Relaxed structures: I-42d CuAlTe2(110) on Pnma LaLuO3(100)

2 cells of CuAlTe2(110) on 2 of LaLuO3(100), with [1-10] along [010]; the film is strained by −2.5% and −3.4% in the plane and +2.7% along its normal. The learned potential PET-MAD placed the film on the substrate, for up to three pairs of terminations. DFT then relaxed up to 6 Å on each side of the interface, with the rest of the substrate held and the rest of the film rigid, and the same atoms of each slab alone.

The interface (18 Al, 18 Cu, 28 La, 28 Lu, 84 O and 36 Te atoms), relaxed in r2SCAN+rVV10:
212
Lattice="0 8.2952 0 -11.5556 0 0 0 0 53.76" pbc="T T F"
O -7.862 0.135 7.245
O -2.085 0.135 7.245
O -7.864 4.013 7.246
O -2.086 4.013 7.246
O -10.936 2.074 7.79
O -5.158 2.074 7.79
La -8.584 6.224 7.888
La -2.807 6.224 7.888
Lu -5.923 0.097 8.143
Lu -0.145 0.097 8.143
Lu -5.926 4.053 8.142
Lu -0.148 4.053 8.142
La -8.693 2.075 8.248
La -2.915 2.075 8.248
O -6.315 6.221 8.298
O -0.537 6.221 8.298
O -9.884 4.697 9.283
O -4.107 4.697 9.283
O -9.883 7.745 9.283
O -4.105 7.745 9.283
O -6.844 0.478 9.967
O -1.066 0.478 9.967
O -6.846 3.668 9.966
O -1.068 3.668 9.966
La -11.428 6.221 10.736
La -5.65 6.221 10.736
O -9.345 2.074 10.75
O -3.567 2.074 10.75
Lu -8.686 0.005 11.048
Lu -2.908 0.005 11.048
Lu -8.687 4.143 11.049
Lu -2.909 4.143 11.049
O -8.004 6.222 11.303
O -2.226 6.222 11.303
La -5.848 2.074 11.408
La -0.07 2.074 11.408
O -10.425 4.659 12.255
O -4.647 4.659 12.255
O -10.425 7.784 12.255
O -4.647 7.784 12.255
O -7.536 0.511 12.884
O -1.758 0.511 12.884
O -7.536 3.636 12.884
O -1.758 3.636 12.884
O -10.883 2.074 13.777
O -5.105 2.074 13.777
La -8.746 6.221 13.77
La -2.969 6.221 13.77
Lu -5.778 0 14.059
Lu 0 0 14.059
Lu -5.778 4.148 14.059
Lu 0 4.148 14.059
La -8.587 2.074 14.348
La -2.809 2.074 14.348
O -6.451 6.221 14.34
O -0.673 6.221 14.34
O -9.797 4.659 15.234
O -4.02 4.659 15.234
O -9.797 7.784 15.234
O -4.02 7.784 15.234
O -6.909 0.511 15.862
O -1.131 0.511 15.862
O -6.909 3.636 15.862
O -1.131 3.636 15.862
La -11.476 6.221 16.748
La -5.698 6.221 16.748
O -9.34 2.074 16.755
O -3.562 2.074 16.755
Lu -8.667 0 17.037
Lu -2.889 0 17.037
Lu -8.667 4.148 17.037
Lu -2.889 4.148 17.037
La -5.857 2.074 17.326
La -0.08 2.074 17.326
O -7.994 6.221 17.318
O -2.216 6.221 17.318
O -10.425 4.659 18.212
O -4.647 4.659 18.212
O -10.425 7.784 18.212
O -4.647 7.784 18.212
O -7.536 0.511 18.84
O -1.758 0.511 18.84
O -7.536 3.636 18.84
O -1.758 3.636 18.84
O -10.883 2.074 19.733
O -5.105 2.074 19.733
La -8.746 6.221 19.726
La -2.969 6.221 19.726
Lu -5.778 0 20.015
Lu 0 0 20.015
Lu -5.778 4.148 20.015
Lu 0 4.148 20.015
La -8.587 2.074 20.304
La -2.809 2.074 20.304
O -6.451 6.221 20.296
O -0.673 6.221 20.296
O -9.797 4.659 21.19
O -4.02 4.659 21.19
O -9.797 7.784 21.19
O -4.02 7.784 21.19
O -6.917 0.545 21.783
O -1.134 0.501 21.791
O -6.909 3.646 21.803
O -1.14 3.604 21.776
O -9.276 2.078 22.833
O -3.502 2.069 22.829
La -11.501 6.239 22.85
Lu -2.869 4.153 22.913
La -5.728 6.206 22.871
Lu -8.648 8.287 22.919
Lu -2.869 8.282 22.946
Lu -8.649 4.162 22.953
O -8.067 6.228 23.193
O -2.286 6.213 23.203
La -0.082 2.049 23.252
La -5.861 2.096 23.268
O -4.614 4.495 24.148
O -10.402 7.92 24.142
O -10.323 4.62 24.245
O -4.536 7.868 24.243
O -7.451 0.4 24.746
O -1.677 0.501 24.733
O -1.663 3.737 24.736
O -7.475 3.663 24.762
O -6.291 6.213 25.474
O -5.291 2.042 25.624
O -11.017 2.107 25.572
La -2.878 6.143 25.594
O -0.551 6.234 25.592
La -8.643 6.285 25.604
La -3.009 2.143 25.836
La -8.77 1.994 25.862
Lu -11.478 4.219 25.961
Lu -5.733 4.209 25.98
Lu -5.699 8.203 25.965
Lu -11.51 8.257 25.97
O -3.767 4.321 26.801
O -9.553 8.112 26.802
O -9.57 4.3 27.082
O -3.777 8.086 27.072
Cu -2.635 4.092 28.397
Cu -8.392 8.162 28.39
Te -1.204 1.931 28.54
Te -7.056 2.11 28.619
Al -8.702 4.31 28.593
Te -6.862 6.118 28.621
Al -2.911 8.216 28.581
Te -1.175 6.203 28.689
Te -4.051 4.114 30.669
Te -9.83 8.261 30.667
Cu -11.448 1.923 30.758
Al -5.618 2.054 30.843
Te -10.007 4.019 30.835
Te -4.223 8.168 30.839
Cu -5.653 6.069 30.864
Al -11.397 6.204 30.923
Te -1.251 1.967 32.924
Cu -8.581 4.086 32.945
Cu -2.797 8.267 32.947
Te -7.048 2.077 33.027
Al -2.765 4.078 32.953
Te -7.064 6.109 32.959
Al -8.544 8.247 32.951
Te -1.304 6.228 33.069
Te -9.923 4.127 35.121
Te -4.145 8.274 35.121
Al -11.427 2.017 35.153
Cu -5.663 2.009 35.158
Te -4.157 4.046 35.188
Cu -11.441 6.157 35.158
Al -5.649 6.165 35.153
Te -9.935 8.193 35.188
Te -7.044 1.972 37.305
Al -8.538 4.089 37.341
Cu -2.774 4.083 37.333
Te -1.266 6.119 37.305
Cu -8.552 8.23 37.333
Al -2.76 8.237 37.341
Te -1.257 2.053 37.373
Te -7.035 6.2 37.373
Cu -11.441 2.009 39.526
Al -5.649 2.017 39.521
Te -4.145 4.127 39.489
Al -11.427 6.165 39.521
Cu -5.663 6.157 39.526
Te -9.923 8.274 39.489
Te -9.935 4.046 39.556
Te -4.157 8.193 39.556
Te -1.228 1.974 41.677
Cu -8.557 4.102 41.706
Al -2.76 4.056 41.684
Te -7.006 6.121 41.677
Al -8.538 8.204 41.684
Cu -2.779 8.249 41.706
Te -7.055 2.042 41.763
Te -1.278 6.189 41.763
Te -4.192 0.117 43.829
Te -9.97 4.265 43.829
Al -11.355 2.082 43.894
Te -4.189 4.024 43.851
Al -5.578 6.229 43.894
Te -9.967 8.172 43.851
Cu -5.986 2.139 44.155
Cu -0.209 6.286 44.155
Al -7.883 3.875 45.327
Al -2.105 8.023 45.327
Cu -2.214 4.108 45.38
Cu -7.992 8.256 45.38
Te -1.079 1.959 46.14
Te -6.856 6.107 46.14
Te -6.929 1.898 46.525
Te -1.152 6.046 46.525

The strained slab of I-42d CuAlTe2(110) alone (18 Al, 18 Cu and 36 Te atoms), relaxed in r2SCAN+rVV10:
72
Lattice="0 8.2952 0 -11.5556 0 0 0 0 32" pbc="T T F"
Te -1.129 2.154 6.818
Te -6.907 6.301 6.818
Te -6.863 2.075 7.186
Te -1.085 6.222 7.186
Cu -2.212 4.08 7.94
Cu -7.989 8.228 7.94
Al -2.083 0.176 8.014
Al -7.861 4.324 8.014
Cu -0.16 1.92 9.174
Cu -5.938 6.067 9.174
Al -5.572 1.952 9.438
Al -11.35 6.1 9.438
Te -9.953 0.012 9.473
Te -9.948 3.917 9.513
Te -4.175 4.16 9.473
Te -4.17 8.065 9.513
Te -1.255 1.984 11.561
Cu -8.528 4.069 11.633
Te -7.033 6.131 11.561
Cu -2.751 8.217 11.633
Te -6.984 2.054 11.668
Al -2.745 4.117 11.654
Te -1.206 6.202 11.668
Al -8.523 8.265 11.654
Al -11.408 2.01 13.818
Cu -5.644 2.002 13.823
Te -9.903 4.119 13.786
Cu -11.422 6.149 13.823
Al -5.63 6.157 13.818
Te -4.126 8.267 13.786
Te -4.138 4.038 13.853
Te -9.916 8.186 13.853
Te -7.025 1.964 15.97
Te -1.238 2.045 16.038
Al -8.519 4.082 16.006
Cu -2.755 4.075 15.998
Te -1.247 6.112 15.97
Te -7.016 6.193 16.038
Cu -8.532 8.223 15.998
Al -2.741 8.23 16.006
Cu -11.422 2.002 18.191
Al -5.63 2.01 18.186
Te -9.916 4.038 18.221
Te -4.126 4.119 18.154
Cu -5.644 6.149 18.191
Al -11.408 6.157 18.186
Te -4.138 8.186 18.221
Te -9.903 8.267 18.154
Te -1.209 1.966 20.343
Al -2.741 4.049 20.349
Te -6.987 6.114 20.343
Al -8.519 8.196 20.349
Te -7.036 2.034 20.428
Cu -8.538 4.095 20.371
Te -1.258 6.182 20.428
Cu -2.76 8.242 20.371
Te -4.173 0.11 22.494
Te -4.17 4.017 22.516
Te -9.951 4.257 22.494
Te -9.948 8.165 22.516
Al -11.336 2.074 22.559
Al -5.559 6.222 22.559
Cu -5.967 2.131 22.82
Cu -0.19 6.279 22.82
Al -7.863 3.868 23.992
Cu -2.195 4.101 24.045
Al -2.086 8.015 23.992
Cu -7.973 8.248 24.045
Te -1.059 1.952 24.805
Te -6.837 6.099 24.805
Te -6.91 1.891 25.19
Te -1.133 6.038 25.19
